Relaxed structures from a DFT study of O2 on S's site in free-standing monolayer 1T-HfS2

They can include metastable forms and reference structures, such as a clean host or a free molecule. Learned potentials proposed many of the starting structures, and made any amorphous part.

A slab (Hf36O2S71, charge +2), relaxed in r2SCAN+rVV10:
109
Lattice="21.7999 0 0 -10.8999 18.8793 0 0 0 19" pbc="T T F"
S -9.694 18.762 7.537
S 11.268 16.964 8.216
S 0.044 4.239 8.317
S 19.867 0.999 8.377
S 18.175 4.168 8.433
S 5.468 7.324 8.433
S -1.863 7.361 8.396
S 1.838 7.353 8.385
S -0.01 10.505 8.434
S 3.649 10.496 8.429
S 7.282 10.487 8.445
S 9.074 1.045 8.548
S 16.327 1.044 8.518
S 3.556 4.117 8.464
S 7.238 4.164 8.516
S 10.89 4.184 8.535
S 14.533 4.185 8.521
S 9.083 7.333 8.499
S 12.712 7.341 8.509
S 16.338 7.331 8.481
S -3.646 10.494 8.475
S 10.906 10.51 8.488
S 14.535 10.487 8.493
S -5.431 13.642 8.521
S -1.818 13.651 8.502
S 1.812 13.661 8.472
S 5.453 13.657 8.465
S 12.748 13.684 8.521
S 9.086 13.75 8.521
S -3.616 16.785 8.547
S -0.001 16.801 8.531
S 3.616 16.815 8.504
S 7.294 16.76 8.535
S 5.406 0.997 8.56
S 12.71 1.055 8.55
S -7.179 16.777 8.564
O 1.957 0.599 8.859
Hf -0.045 6.349 9.742
Hf -0.026 0.178 9.82
Hf -1.755 3.126 9.776
Hf 3.655 6.318 9.814
Hf 1.813 9.45 9.837
Hf 18.136 0.017 9.937
Hf 5.422 3.13 9.938
Hf 16.363 3.152 9.932
Hf 7.27 6.281 9.932
Hf 10.901 6.292 9.947
Hf 14.533 6.291 9.942
Hf 18.163 6.273 9.884
Hf 5.444 9.435 9.88
Hf 9.097 9.435 9.925
Hf 12.717 9.438 9.938
Hf 16.359 9.42 9.931
Hf -1.822 9.452 9.881
Hf -7.242 12.546 9.929
Hf 7.25 12.537 9.86
Hf -3.611 12.565 9.937
Hf 0.009 12.582 9.897
Hf 3.623 12.584 9.874
Hf 10.914 12.603 9.907
Hf 1.797 15.735 9.948
Hf 5.369 15.749 9.898
Hf 7.301 0.001 9.986
Hf 10.909 0.009 9.995
Hf 14.521 0.025 9.995
Hf 9.074 3.15 9.977
Hf 12.713 3.156 9.98
Hf 1.727 3.295 9.955
Hf -8.938 15.714 10.033
Hf -5.367 15.691 9.988
Hf -1.791 15.726 9.968
Hf 8.89 15.679 10.11
Hf -7.193 18.793 10.075
O 0.054 2.107 10.428
S -1.754 5.186 11.239
S 3.477 2.095 11.312
S 18.282 2.13 11.321
S 5.39 5.25 11.324
S 1.754 5.256 11.305
S -3.605 8.363 11.328
S 0.014 8.355 11.264
S 3.616 8.363 11.285
S 7.245 8.4 11.333
S -1.79 11.508 11.348
S 1.831 11.512 11.312
S 5.454 11.533 11.314
S 9.076 11.564 11.327
S 10.906 14.774 11.298
S 9.197 17.911 11.291
S 7.219 2.109 11.399
S 10.89 2.111 11.417
S 14.565 2.119 11.404
S 16.387 5.245 11.357
S 9.061 5.258 11.387
S 12.718 5.261 11.393
S 10.892 8.408 11.371
S 14.538 8.395 11.369
S -5.438 11.52 11.371
S 12.707 11.559 11.361
S -3.588 14.648 11.415
S -7.218 14.658 11.424
S 0.023 14.655 11.382
S 3.641 14.662 11.355
S 7.199 14.654 11.428
S -1.816 17.823 11.421
S 1.818 17.819 11.412
S 5.462 17.822 11.383
S -9.186 17.853 11.359
S -5.423 17.798 11.463

A slab (Hf36O2S71, charge +2), relaxed in r2SCAN+rVV10:
109
Lattice="21.7999 0 0 -10.8999 18.8793 0 0 0 19" pbc="T T F"
S -0.159 4.338 7.792
S 1.835 0.94 7.884
S 5.463 0.95 7.938
S 3.539 4.202 7.892
S 7.34 4.191 7.916
S 19.914 0.985 7.953
S 10.983 4.243 8.03
S 18.118 4.201 8.035
S -1.889 7.371 8.044
S 1.779 7.374 7.99
S 5.452 7.376 7.956
S 9.131 7.372 8.048
S 3.629 10.509 8.043
S -3.619 16.665 8.005
S 9.061 1.063 8.064
S 12.713 1.072 8.111
S 16.31 1.062 8.076
S 14.508 4.205 8.131
S 12.722 7.349 8.134
S 16.319 7.336 8.129
S -3.658 10.457 8.11
S -0.029 10.487 8.072
S 7.278 10.52 8.061
S 10.921 10.515 8.116
S 14.523 10.474 8.138
S -5.46 13.547 8.083
S -1.82 13.596 8.083
S 1.815 13.633 8.082
S 5.456 13.646 8.092
S 9.101 13.662 8.109
S 12.717 13.666 8.136
S -7.24 16.752 8.108
S 0.004 16.774 8.077
S 3.632 16.783 8.094
S 7.265 16.762 8.082
S 10.913 16.852 8.12
Hf 5.442 3.197 9.116
Hf 1.508 3.34 9.215
O 2.63 1.613 9.301
Hf 9.235 3.255 9.31
Hf -3.598 18.73 9.348
Hf 19.983 3.101 9.375
Hf 3.641 6.335 9.35
Hf 7.268 6.334 9.4
Hf -0.085 6.394 9.414
Hf 21.723 0.114 9.533
Hf 16.358 3.15 9.519
Hf 18.14 6.277 9.531
Hf -1.846 9.463 9.54
Hf 1.817 9.456 9.46
Hf 5.45 9.469 9.46
Hf 9.077 9.472 9.497
Hf -3.636 12.555 9.545
Hf 0.011 12.567 9.517
Hf 3.636 12.595 9.514
Hf 7.27 12.611 9.533
Hf -5.442 15.632 9.484
Hf -1.789 15.667 9.513
Hf 1.82 15.722 9.517
Hf 5.45 15.73 9.541
Hf 9.095 15.759 9.523
Hf 0.006 18.86 9.507
Hf 3.622 18.861 9.529
Hf 7.229 18.875 9.452
Hf 12.767 3.135 9.602
Hf 14.528 6.298 9.592
Hf 10.916 6.365 9.566
Hf 16.339 9.426 9.586
Hf 12.72 9.462 9.576
Hf 10.898 12.608 9.561
Hf 14.521 12.573 9.575
Hf -9.091 15.756 9.568
Hf -7.099 18.795 9.557
O -0.027 2.172 10.013
S 5.432 5.197 10.714
S 1.775 5.143 10.787
S 10.795 2.129 10.911
S 18.24 2.108 10.893
S -1.774 5.17 10.86
S 9.024 5.193 10.862
S 3.63 8.332 10.864
S 0.016 8.36 10.919
S 7.243 8.357 10.887
S 1.825 11.509 10.94
S 5.447 11.513 10.938
S -5.339 17.702 10.916
S -1.85 17.829 10.901
S 9.091 17.916 10.943
S -9.076 17.966 10.914
S 6.866 1.925 10.995
S 14.546 2.088 10.993
S 12.686 5.246 11.003
S 16.365 5.221 10.988
S -3.623 8.359 10.983
S 10.86 8.401 10.99
S 14.52 8.389 11.022
S -5.449 11.531 11.002
S -1.802 11.52 10.977
S 9.07 11.538 10.969
S 12.7 11.546 11.011
S -7.259 14.689 10.98
S -3.612 14.652 10.955
S 0.005 14.67 10.96
S 3.628 14.678 10.963
S 7.279 14.704 10.969
S 10.897 14.727 10.991
S 1.791 17.832 10.961
S 5.459 17.847 10.951
S 4.785 1.932 11.208

A slab (Hf36O2S71, charge +2), relaxed in r2SCAN+rVV10:
109
Lattice="21.7999 0 0 -10.8999 18.8793 0 0 0 19" pbc="T T F"
S 1.835 1.047 7.833
S 19.885 0.997 7.806
S -0.083 4.291 7.795
S 7.404 4.315 7.78
S 5.408 1.037 7.879
S 9.113 1.036 7.875
S 12.74 1.048 7.935
S 16.322 1.048 7.937
S 3.563 4.129 7.929
S 18.141 4.217 7.91
S 10.997 4.273 7.93
S 9.21 7.457 7.949
S 14.558 4.247 7.968
S -1.897 7.413 7.966
S 1.772 7.369 7.957
S 16.324 7.399 8.032
S -7.293 16.692 7.952
S -3.661 16.748 8.002
S 0.001 16.747 7.979
S 3.632 16.746 8.002
S 7.245 16.731 7.987
S 10.886 16.775 7.994
S 5.421 7.235 8.094
S 12.739 7.411 8.061
S 3.633 10.446 8.074
S -3.671 10.528 8.08
S -0.009 10.487 8.06
S 7.268 10.465 8.109
S 10.907 10.516 8.125
S 14.519 10.535 8.128
S -1.839 13.617 8.058
S 1.816 13.597 8.051
S 5.443 13.594 8.062
S 9.083 13.613 8.088
S 12.705 13.645 8.112
S -5.48 13.658 8.111
Hf 5.633 3.195 8.991
Hf 7.507 6.416 9.219
Hf -7.329 18.721 9.179
Hf 7.309 0.004 9.34
Hf -0.062 0.11 9.297
Hf 1.561 3.114 9.289
Hf 9.196 3.148 9.275
Hf 19.983 3.097 9.263
Hf 3.454 6.244 9.344
Hf -0.102 6.308 9.328
Hf 7.239 18.875 9.342
Hf 12.768 3.138 9.366
Hf 16.362 3.144 9.369
Hf 18.144 6.287 9.409
Hf -1.805 15.74 9.436
Hf 1.821 15.719 9.448
Hf 9.055 15.763 9.442
Hf 0.032 18.871 9.351
Hf 3.639 18.867 9.401
Hf 11.014 6.302 9.484
Hf 14.572 6.307 9.467
Hf 1.78 9.446 9.509
Hf 5.425 9.401 9.51
Hf -5.456 9.46 9.54
Hf -1.845 9.454 9.492
Hf -3.638 12.59 9.532
Hf -0.012 12.591 9.494
Hf 3.625 12.564 9.502
Hf 7.239 12.591 9.514
Hf -5.425 15.722 9.537
Hf 5.434 15.723 9.47
Hf 12.636 15.734 9.509
Hf 9.113 9.518 9.574
Hf 12.737 9.468 9.574
Hf -7.272 12.612 9.587
Hf 10.892 12.613 9.555
O -0.086 2.103 9.976
S 7.332 2.175 10.647
O 2.948 2.397 10.658
S 10.908 2.113 10.774
S 14.552 2.1 10.821
S 18.224 2.103 10.77
S -1.824 5.155 10.773
S 1.656 5.183 10.765
S 9.049 5.234 10.761
S -1.826 17.891 10.814
S 1.802 17.853 10.837
S 5.458 17.855 10.843
S 9.11 17.932 10.803
S -9.099 17.995 10.771
S -5.526 17.991 10.772
S 12.738 5.208 10.885
S 16.367 5.213 10.862
S -0.037 8.335 10.873
S 3.603 8.255 10.881
S 7.277 8.265 10.875
S -3.632 8.351 10.912
S -1.822 11.542 10.945
S 1.803 11.511 10.939
S 5.434 11.487 10.945
S -3.624 14.743 10.941
S -0.01 14.707 10.898
S 3.62 14.68 10.909
S 7.262 14.71 10.915
S 5.054 4.806 10.994
S 10.904 8.366 10.957
S 14.546 8.372 10.963
S -5.447 11.556 10.989
S 9.064 11.556 10.996
S 12.703 11.568 11.007
S -7.294 14.771 10.953
S 10.866 14.752 10.954
S 4.398 2.777 11.22

A slab (Hf36O2S71), relaxed in r2SCAN+rVV10:
109
Lattice="21.7999 0 0 -10.8999 18.8793 0 0 0 19" pbc="T T F"
S -0.066 4.275 7.747
S 1.875 0.954 7.834
S 19.888 0.984 7.756
S 16.301 1.041 7.896
S 14.519 4.203 7.936
S 18.139 4.192 7.852
S 1.839 7.325 7.933
S -1.833 7.357 7.912
S 16.339 7.351 7.937
S 7.247 16.734 7.913
S 10.896 16.788 7.923
S 5.403 1.039 8.041
S 12.699 1.048 7.962
S 9.073 1.052 8.001
S 3.628 4.09 8.002
S 7.361 4.213 7.952
S 10.916 4.198 7.983
S 5.448 7.316 7.956
S 9.104 7.354 7.966
S 12.718 7.354 7.966
S -3.64 10.496 7.962
S -0.002 10.481 7.958
S 3.63 10.474 7.956
S 7.264 10.485 7.962
S 10.906 10.506 7.97
S 14.53 10.508 7.973
S -1.825 13.637 7.977
S 1.808 13.621 7.966
S 5.44 13.615 7.957
S 9.082 13.636 7.959
S -5.459 13.652 7.986
S 12.715 13.673 7.985
S -3.641 16.795 7.994
S -0.015 16.773 7.977
S 3.615 16.764 7.95
S -7.276 16.895 8.083
Hf 1.579 3.064 9.209
Hf 20.001 3.082 9.214
Hf -0.04 0.096 9.256
Hf 16.356 3.141 9.326
Hf 5.569 3.189 9.31
Hf -0.02 6.287 9.317
Hf 18.166 6.271 9.331
Hf 7.243 18.862 9.28
Hf 9.131 3.148 9.447
Hf 12.735 3.144 9.404
Hf 3.623 6.235 9.387
Hf 7.289 6.329 9.406
Hf 10.919 6.305 9.414
Hf 14.542 6.297 9.386
Hf -5.45 9.444 9.395
Hf -1.83 9.438 9.386
Hf 1.815 9.414 9.386
Hf 5.441 9.427 9.386
Hf 9.094 9.459 9.397
Hf 12.722 9.456 9.407
Hf -7.274 12.611 9.418
Hf -3.649 12.601 9.414
Hf -0.007 12.571 9.405
Hf 3.627 12.573 9.402
Hf 7.265 12.589 9.399
Hf 10.902 12.617 9.408
Hf -1.831 15.719 9.431
Hf 1.808 15.72 9.399
Hf 5.441 15.72 9.384
Hf -9.089 15.794 9.413
Hf -5.489 15.771 9.424
Hf 9.089 15.753 9.373
Hf -3.634 18.863 9.444
Hf 0 18.865 9.407
Hf 3.625 18.867 9.377
Hf 3.592 0.162 9.64
O -0.102 2.09 9.924
O 2.739 1.946 10.522
S 18.225 2.092 10.716
S -1.806 5.143 10.718
S 1.754 5.112 10.73
S 9.085 17.905 10.744
S 14.569 2.094 10.807
S 12.739 5.246 10.839
S 16.373 5.221 10.788
S 5.471 5.262 10.808
S -0.008 8.34 10.797
S 3.623 8.346 10.817
S -3.631 8.35 10.805
S 7.268 8.402 10.836
S 10.905 8.404 10.843
S 14.54 8.386 10.832
S -5.456 11.533 10.844
S -1.821 11.517 10.836
S 1.812 11.508 10.831
S 5.446 11.52 10.83
S 9.08 11.547 10.838
S 12.71 11.549 10.847
S 0.002 14.669 10.846
S 3.631 14.672 10.832
S 7.266 14.696 10.82
S 10.874 14.712 10.838
S 1.824 17.822 10.834
S 5.463 17.837 10.787
S -9.224 17.902 10.848
S 7.3 2.113 10.874
S 10.934 2.089 10.859
S 9.098 5.263 10.852
S -7.294 14.704 10.861
S -3.638 14.674 10.857
S -5.417 17.8 10.901
S -1.806 17.825 10.865
S 4.279 2.039 11.253

A slab (Hf36O2S71), relaxed in r2SCAN+rVV10:
109
Lattice="21.7999 0 0 -10.8999 18.8793 0 0 0 19" pbc="T T F"
S 1.38 1.303 7.531
S 19.832 1.043 8.138
S -0.069 4.33 8.14
S 16.289 1.062 8.339
S 3.673 4.124 8.272
S 18.146 4.208 8.295
S 5.451 7.324 8.333
S -1.858 7.388 8.339
S 1.821 7.364 8.302
S 9.099 13.642 8.332
S 7.249 16.768 8.301
S 10.982 16.782 8.268
S 12.685 1.051 8.433
S 7.254 4.152 8.423
S 10.883 4.183 8.432
S 14.508 4.205 8.393
S 9.083 7.332 8.385
S 12.708 7.347 8.409
S 16.329 7.359 8.393
S -3.651 10.516 8.433
S -0.019 10.509 8.394
S 3.627 10.496 8.359
S 7.266 10.489 8.354
S 10.909 10.493 8.384
S 14.536 10.509 8.432
S 1.798 13.646 8.412
S 5.44 13.637 8.358
S 12.749 13.668 8.422
S 3.606 16.789 8.393
S 5.399 0.969 8.54
S 9.063 1.034 8.477
S -5.448 13.66 8.477
S -1.831 13.651 8.465
S -3.638 16.785 8.512
S -0.021 16.786 8.465
S -7.222 16.867 8.539
O 2.105 0.886 9.033
Hf 0.055 0.146 9.482
Hf 1.717 3.027 9.489
Hf -1.74 3.103 9.631
Hf 18.183 0.015 9.702
Hf -0.003 6.273 9.703
Hf 3.6 6.25 9.716
Hf 9.104 15.784 9.713
Hf 14.547 0.009 9.836
Hf 16.371 3.152 9.77
Hf 7.244 6.282 9.799
Hf 10.892 6.298 9.843
Hf 14.535 6.292 9.838
Hf 18.173 6.273 9.77
Hf -1.818 9.425 9.836
Hf 1.811 9.43 9.789
Hf 5.44 9.429 9.781
Hf 9.074 9.445 9.802
Hf 12.709 9.444 9.843
Hf 3.638 12.584 9.811
Hf 7.272 12.601 9.78
Hf 10.898 12.611 9.798
Hf 5.456 15.743 9.788
Hf 7.298 0.006 9.937
Hf 10.916 0.002 9.907
Hf 5.406 3.124 9.87
Hf 9.072 3.157 9.89
Hf 12.719 3.15 9.865
Hf 16.348 9.436 9.864
Hf -3.627 12.572 9.907
Hf 0.003 12.581 9.863
Hf 14.519 12.591 9.89
Hf -5.439 15.703 9.937
Hf -1.809 15.728 9.927
Hf 1.823 15.733 9.863
Hf -9.086 15.78 9.867
O -0.005 2.098 10.231
Hf -7.185 18.831 10.162
S 1.759 5.085 11.048
S 9.195 17.961 11.044
S 18.264 2.111 11.139
S -1.78 5.154 11.139
S 16.376 5.23 11.234
S 5.394 5.267 11.225
S 0.009 8.346 11.211
S 3.62 8.332 11.191
S 7.247 8.392 11.228
S 5.465 11.529 11.223
S 9.073 11.555 11.228
S 7.312 14.726 11.189
S 10.853 14.722 11.223
S 5.494 17.845 11.21
S 7.241 2.126 11.334
S 10.906 2.114 11.32
S 14.574 2.111 11.26
S 3.503 2.207 11.272
S 9.056 5.271 11.282
S 12.714 5.257 11.284
S -3.625 8.35 11.26
S 10.877 8.404 11.266
S 14.522 8.387 11.284
S -5.461 11.524 11.32
S -1.804 11.515 11.306
S 1.839 11.51 11.256
S 12.68 11.548 11.281
S -7.305 14.693 11.333
S 0.029 14.668 11.322
S 3.669 14.679 11.255
S 1.843 17.83 11.306
S -9.245 17.889 11.268
S -3.624 14.668 11.365
S -1.798 17.831 11.366
S -5.389 17.795 11.469

A slab (Hf36O2S71), relaxed in r2SCAN+rVV10:
109
Lattice="21.7999 0 0 -10.8999 18.8793 0 0 0 19" pbc="T T F"
S 19.886 1.011 7.732
S 16.291 1.06 7.844
S 0.015 4.238 7.769
S 18.18 4.186 7.833
S 1.884 0.936 7.889
S 5.544 1.06 7.936
S 12.697 1.063 7.913
S 3.611 4.158 7.905
S 10.887 4.214 7.948
S 14.516 4.214 7.894
S 1.833 7.345 7.895
S 5.449 7.338 7.948
S 16.342 7.349 7.901
S -1.823 7.351 7.873
S 12.7 7.369 7.947
S -3.639 10.494 7.923
S 0.005 10.481 7.921
S 3.641 10.479 7.946
S -1.821 13.628 7.935
S 1.82 13.621 7.931
S 7.243 16.741 7.885
S -0.005 16.784 7.931
S 3.618 16.769 7.909
S 10.899 16.764 7.937
S 9.098 1.062 7.958
S 7.265 4.206 7.954
S 9.079 7.367 7.971
S 7.268 10.498 7.985
S 10.893 10.537 8.002
S 14.518 10.507 7.956
S -5.457 13.65 7.957
S 5.456 13.611 7.952
S 9.091 13.631 7.993
S -7.324 16.765 8.035
S -3.639 16.786 7.967
S 12.692 13.768 8.098
Hf 18.104 0.001 9.241
Hf 21.675 0.09 9.237
Hf -1.747 3.096 9.221
Hf 3.764 0.038 9.298
Hf 14.513 0.004 9.329
Hf 1.703 3.059 9.282
Hf 16.364 3.157 9.283
Hf -0.006 6.274 9.277
Hf 3.607 6.261 9.334
Hf 14.537 6.303 9.345
Hf 18.169 6.274 9.291
Hf -1.821 9.426 9.347
Hf 9.077 15.766 9.349
Hf 7.314 0.002 9.422
Hf 10.91 0.004 9.374
Hf 5.44 3.186 9.378
Hf 9.091 3.159 9.401
Hf 12.723 3.159 9.359
Hf 7.267 6.308 9.39
Hf 10.902 6.309 9.393
Hf 1.813 9.428 9.368
Hf 5.443 9.434 9.401
Hf -5.456 9.45 9.365
Hf 9.085 9.466 9.426
Hf 12.716 9.46 9.402
Hf -3.639 12.57 9.384
Hf -0.003 12.575 9.36
Hf 3.631 12.577 9.381
Hf 7.268 12.597 9.433
Hf 14.503 12.626 9.394
Hf -5.434 15.71 9.416
Hf -1.808 15.721 9.367
Hf 1.814 15.725 9.355
Hf 5.436 15.724 9.357
Hf 10.919 12.637 9.461
Hf -9.105 15.917 9.667
O -0.046 2.079 9.935
O -9.823 17.792 10.485
S 18.222 2.106 10.68
S -1.793 5.156 10.697
S 1.76 5.156 10.73
S 16.373 5.228 10.748
S 5.445 17.855 10.749
S 9.011 17.931 10.725
S 3.557 2.123 10.75
S 7.258 2.12 10.826
S 10.919 2.105 10.814
S 14.564 2.108 10.757
S 5.42 5.245 10.813
S 12.735 5.247 10.802
S 9.082 5.255 10.831
S -3.624 8.348 10.766
S -0.01 8.343 10.764
S 3.609 8.349 10.801
S 7.254 8.386 10.843
S 10.906 8.394 10.843
S 14.547 8.381 10.807
S -5.438 11.518 10.813
S -1.811 11.514 10.798
S 1.807 11.52 10.806
S 5.429 11.531 10.839
S -3.607 14.669 10.827
S 0.007 14.672 10.801
S 3.624 14.686 10.803
S 7.248 14.724 10.817
S -1.776 17.817 10.827
S 1.832 17.83 10.793
S 9.071 11.548 10.875
S 12.728 11.542 10.864
S -7.201 14.639 10.888
S 10.833 14.739 10.914
S -5.371 17.834 10.855
S -8.303 17.76 11.268

A slab (Hf36O2S71, charge +1, net moment 1 μB), relaxed in r2SCAN+rVV10:
109
Lattice="21.7999 0 0 -10.8999 18.8793 0 0 0 19" pbc="T T F"
S 1.369 1.305 7.533
S 19.826 1.044 8.154
S -0.077 4.328 8.155
S 3.671 4.122 8.273
S 18.146 4.203 8.312
S 5.448 7.322 8.331
S 1.815 7.362 8.311
S 9.096 13.639 8.332
S 7.247 16.767 8.31
S 10.979 16.778 8.272
S 12.688 1.044 8.437
S 16.29 1.059 8.352
S 7.254 4.146 8.417
S 10.885 4.177 8.428
S 14.511 4.198 8.398
S 9.084 7.327 8.377
S 12.711 7.341 8.404
S -1.858 7.383 8.353
S 16.333 7.354 8.399
S -3.646 10.509 8.439
S -0.019 10.504 8.404
S 3.624 10.493 8.364
S 7.263 10.486 8.351
S 10.909 10.489 8.377
S 14.539 10.504 8.43
S 1.798 13.641 8.419
S 5.438 13.634 8.363
S 12.75 13.664 8.418
S 3.607 16.785 8.402
S 5.401 0.963 8.538
S 9.064 1.027 8.476
S -1.828 13.646 8.47
S -5.443 13.655 8.478
S -3.636 16.779 8.513
S -0.019 16.78 8.469
S -7.219 16.859 8.539
O 2.103 0.88 9.03
Hf 0.056 0.143 9.488
Hf 1.718 3.022 9.49
Hf 18.184 0.011 9.719
Hf -1.737 3.097 9.653
Hf 3.599 6.244 9.717
Hf -0.005 6.268 9.72
Hf 9.107 15.782 9.717
Hf 14.546 0.005 9.847
Hf 16.373 3.147 9.785
Hf 7.243 6.276 9.792
Hf 10.892 6.293 9.837
Hf 14.536 6.288 9.839
Hf 18.174 6.267 9.785
Hf 1.811 9.424 9.799
Hf 5.441 9.424 9.781
Hf 9.074 9.441 9.795
Hf 12.71 9.441 9.837
Hf 3.638 12.58 9.818
Hf 7.273 12.598 9.781
Hf 10.9 12.608 9.793
Hf 5.457 15.739 9.797
Hf 7.296 0.001 9.941
Hf 5.407 3.119 9.867
Hf 12.72 3.146 9.867
Hf 9.072 3.152 9.886
Hf -1.818 9.421 9.85
Hf 16.349 9.431 9.868
Hf -3.628 12.569 9.912
Hf 0.003 12.576 9.873
Hf 14.52 12.587 9.887
Hf -5.44 15.701 9.942
Hf -1.81 15.725 9.934
Hf 1.823 15.729 9.871
Hf -9.084 15.778 9.867
Hf 0.015 18.877 9.909
O -0.003 2.094 10.244
Hf -7.189 18.831 10.161
S 1.765 5.079 11.056
S 9.197 17.953 11.055
S 18.26 2.106 11.158
S -1.781 5.153 11.158
S 16.371 5.228 11.247
S 5.398 5.263 11.223
S 0.011 8.344 11.225
S 3.626 8.326 11.195
S 7.251 8.386 11.225
S 5.468 11.523 11.226
S 9.076 11.547 11.225
S 7.315 14.718 11.195
S 10.855 14.713 11.224
S 5.493 17.839 11.223
S 7.242 2.124 11.332
S 10.904 2.112 11.321
S 14.568 2.108 11.27
S 3.506 2.206 11.272
S 9.056 5.268 11.276
S 12.712 5.254 11.284
S -3.628 8.349 11.271
S 10.877 8.4 11.26
S 14.519 8.383 11.285
S -5.463 11.52 11.322
S -1.804 11.513 11.315
S 1.841 11.506 11.265
S 12.68 11.542 11.277
S -7.305 14.686 11.333
S 0.029 14.664 11.33
S 3.67 14.674 11.264
S 1.841 17.827 11.313
S -9.244 17.881 11.27
S -3.623 14.662 11.37
S -1.797 17.828 11.369
S -5.389 17.791 11.467

A slab (Hf36O2S71, charge +1, net moment 1 μB), relaxed in r2SCAN+rVV10:
109
Lattice="21.7999 0 0 -10.8999 18.8793 0 0 0 19" pbc="T T F"
S 1.225 0.535 7.695
S 19.835 0.976 8.214
S 0.069 4.223 8.195
S 18.191 4.166 8.297
S -1.823 7.348 8.31
S 1.857 7.349 8.337
S 10.845 16.76 8.342
S 16.292 1.048 8.35
S 5.501 1.078 8.394
S 9.098 1.074 8.414
S 12.703 1.061 8.407
S 3.642 4.181 8.364
S 7.279 4.208 8.425
S 10.908 4.207 8.428
S 14.537 4.197 8.389
S 5.468 7.336 8.402
S 9.093 7.349 8.431
S 12.717 7.35 8.413
S 16.35 7.337 8.365
S -3.642 10.494 8.363
S 0.003 10.489 8.364
S 3.644 10.482 8.393
S 7.268 10.479 8.417
S 10.897 10.497 8.419
S 14.524 10.5 8.394
S -1.823 13.643 8.376
S 1.813 13.634 8.39
S 5.437 13.619 8.4
S 9.069 13.621 8.395
S -5.467 13.652 8.367
S 12.697 13.661 8.39
S 7.223 16.74 8.362
S -3.628 16.81 8.383
S -0.003 16.796 8.399
S 3.61 16.778 8.394
S -7.292 16.859 8.371
O 2.345 1.298 8.626
Hf -1.719 3.084 9.631
Hf 0.001 6.292 9.685
Hf 7.192 18.867 9.742
Hf 3.743 0.034 9.832
Hf 7.316 0.022 9.841
Hf 14.511 -0.001 9.837
Hf 21.633 0.038 9.804
Hf 1.783 3.141 9.75
Hf 16.377 3.147 9.785
Hf -3.613 6.262 9.751
Hf 3.644 6.292 9.794
Hf 14.55 6.293 9.825
Hf -5.444 9.435 9.812
Hf -1.819 9.435 9.786
Hf 1.813 9.434 9.804
Hf 5.446 9.437 9.85
Hf 12.723 9.445 9.847
Hf -3.636 12.583 9.803
Hf -0.007 12.581 9.808
Hf 3.618 12.575 9.833
Hf 7.248 12.573 9.844
Hf 10.893 12.591 9.846
Hf 14.524 12.597 9.822
Hf -5.441 15.734 9.778
Hf -1.816 15.734 9.816
Hf 1.8 15.726 9.833
Hf 5.41 15.717 9.826
Hf 9.032 15.71 9.799
Hf 12.693 15.758 9.803
Hf 10.911 0.006 9.853
Hf 5.465 3.175 9.851
Hf 9.101 3.165 9.872
Hf 12.731 3.155 9.855
Hf 7.28 6.303 9.865
Hf 10.915 6.302 9.867
Hf 9.087 9.443 9.866
O 0.055 2.04 10.269
S -1.754 5.138 11.121
S -9.156 17.979 11.121
S 18.281 2.101 11.152
S 1.769 5.161 11.183
S 16.403 5.229 11.225
S -0.007 8.332 11.194
S -3.613 8.351 11.213
S -5.451 11.545 11.243
S -1.83 11.522 11.235
S -7.284 14.737 11.227
S -3.661 14.698 11.236
S 10.887 14.737 11.247
S 5.439 17.833 11.246
S 9.024 17.859 11.222
S 3.583 2.134 11.251
S 7.265 2.107 11.289
S 10.917 2.103 11.295
S 14.579 2.106 11.257
S 5.429 5.256 11.278
S 9.092 5.256 11.305
S 12.747 5.252 11.285
S 3.609 8.362 11.255
S 7.261 8.399 11.296
S 10.914 8.405 11.296
S 14.556 8.392 11.263
S 1.796 11.518 11.254
S 5.435 11.533 11.282
S 9.082 11.557 11.287
S 12.722 11.564 11.273
S -0.019 14.672 11.258
S 3.614 14.673 11.273
S 7.253 14.69 11.265
S -1.817 17.824 11.278
S 1.812 17.824 11.281
S -5.454 17.852 11.26
